Relaxed surfaces of MoW2C3 (R32)

Miller indices refer to the conventional cell with roughly a = 5.0 Å, c = 8.5 Å. A slab's termination, or an adsorbate's site, needn't be the most stable one. Unless it was free, the lattice is the bulk crystal's, which may come from another functional.

A (11-20) slab (9 C, 3 Mo and 6 W atoms), relaxed in RPBE with the first 9 atoms held:
18
Lattice="4.0885 0 0 1.8723 6.1303 0 0 0 20.6709" pbc="T T F"
Mo 0 0 6.161
W 1.984 2.059 6.204
W 3.977 4.071 6.204
C 2.044 0 6.957
C 4.025 2.047 6.954
C 1.936 4.084 6.954
W 3.04 1.024 8.659
Mo 0.936 3.065 8.659
W 2.921 5.107 8.659
C 0.999 1.019 9.49
C 2.98 3.065 9.502
C 4.962 5.112 9.49
Mo 0 0 11.214
W 1.988 2.036 11.219
W 3.973 4.095 11.219
C 2.044 0 11.825
C 4.032 2.046 11.814
C 1.928 4.084 11.814

A (11-20) slab with N added as an adsorbate (18 C, 6 Mo, 1 N and 12 W atoms), relaxed in RPBE with the first 18 atoms held:
37
Lattice="-2.2162 6.1303 0 -8.1769 0 0 0 0 20.6709" pbc="T T F"
C -6.133 0 6.34
C -2.044 0 6.34
C -8.233 2.046 6.349
C -4.145 2.046 6.349
C -6.248 4.084 6.349
C -2.16 4.084 6.349
W -6.19 2.036 6.948
W -2.101 2.036 6.948
W -8.292 4.095 6.948
W -4.204 4.095 6.948
Mo -4.088 0 6.953
Mo 0 0 6.953
C -7.179 1.017 8.67
C -3.09 1.017 8.67
C -5.197 3.065 8.659
C -1.108 3.065 8.659
C -7.303 5.113 8.67
C -3.214 5.113 8.67
W -5.145 1.023 9.503
W -1.045 1.019 9.512
Mo -7.241 3.06 9.497
Mo -3.152 3.07 9.497
W -9.348 5.112 9.512
W -5.248 5.107 9.503
C -2.03 0.001 11.22
C -8.248 2.041 11.236
C -4.142 2.034 11.152
C -6.251 4.096 11.152
C -2.145 4.09 11.236
C -8.363 6.129 11.22
W -2.103 2.039 11.948
W -8.29 4.091 11.948
Mo -4.088 0 11.955
Mo 0 0 12.017
W -6.156 2.079 12.068
W -4.237 4.051 12.068
N -5.197 3.065 13.435

A (11-20) slab with N added as an adsorbate (18 C, 6 Mo, 1 N and 12 W atoms), relaxed in RPBE with the first 18 atoms held:
37
Lattice="-2.2162 6.1303 0 -8.1769 0 0 0 0 20.6709" pbc="T T F"
C -6.133 0 6.34
C -2.044 0 6.34
C -8.233 2.046 6.349
C -4.145 2.046 6.349
C -6.248 4.084 6.349
C -2.16 4.084 6.349
W -6.19 2.036 6.948
W -2.101 2.036 6.948
W -8.292 4.095 6.948
W -4.204 4.095 6.948
Mo -4.088 0 6.953
Mo 0 0 6.953
C -7.179 1.017 8.67
C -3.09 1.017 8.67
C -5.197 3.065 8.659
C -1.108 3.065 8.659
C -7.303 5.113 8.67
C -3.214 5.113 8.67
W -5.149 1.008 9.501
W -1.047 1.024 9.512
Mo -7.241 3.064 9.502
Mo -3.143 3.081 9.501
W -9.343 5.107 9.514
W -5.254 5.109 9.51
C -4.149 2.043 11.142
C -2.052 0.035 11.216
C -8.236 2.044 11.239
C -6.236 4.056 11.219
C -2.15 4.089 11.223
C -8.35 6.121 11.213
Mo -0.012 0.004 11.992
W -6.198 2.046 11.964
W -2.099 2.063 11.97
W -8.268 4.066 11.965
W -4.205 4.112 11.959
Mo -6.305 6.108 11.989
N -4.142 2.065 12.715

A (11-20) slab with N added as an adsorbate (18 C, 6 Mo, 1 N and 12 W atoms), relaxed in RPBE with the first 18 atoms held:
37
Lattice="-2.2162 6.1303 0 -8.1769 0 0 0 0 20.6709" pbc="T T F"
C -6.133 0 6.34
C -2.044 0 6.34
C -8.233 2.046 6.349
C -4.145 2.046 6.349
C -6.248 4.084 6.349
C -2.16 4.084 6.349
W -6.19 2.036 6.948
W -2.101 2.036 6.948
W -8.292 4.095 6.948
W -4.204 4.095 6.948
Mo -4.088 0 6.953
Mo 0 0 6.953
C -7.179 1.017 8.67
C -3.09 1.017 8.67
C -5.197 3.065 8.659
C -1.108 3.065 8.659
C -7.303 5.113 8.67
C -3.214 5.113 8.67
W -5.139 1.028 9.506
W -1.05 1.018 9.506
Mo -7.235 3.067 9.496
Mo -3.158 3.067 9.503
W -9.35 5.109 9.499
W -5.251 5.103 9.516
C -8.251 2.059 11.148
C -8.328 6.12 11.145
C -4.147 2.057 11.239
C -6.221 4.092 11.241
C -2.17 4.085 11.219
C -4.262 6.125 11.244
W -8.289 4.077 11.909
W -2.105 2.079 11.951
W -4.195 4.074 11.986
Mo -6.297 6.118 11.993
Mo -8.123 0.019 12.099
W -6.245 2.032 12.072
N -7.152 1.039 13.443
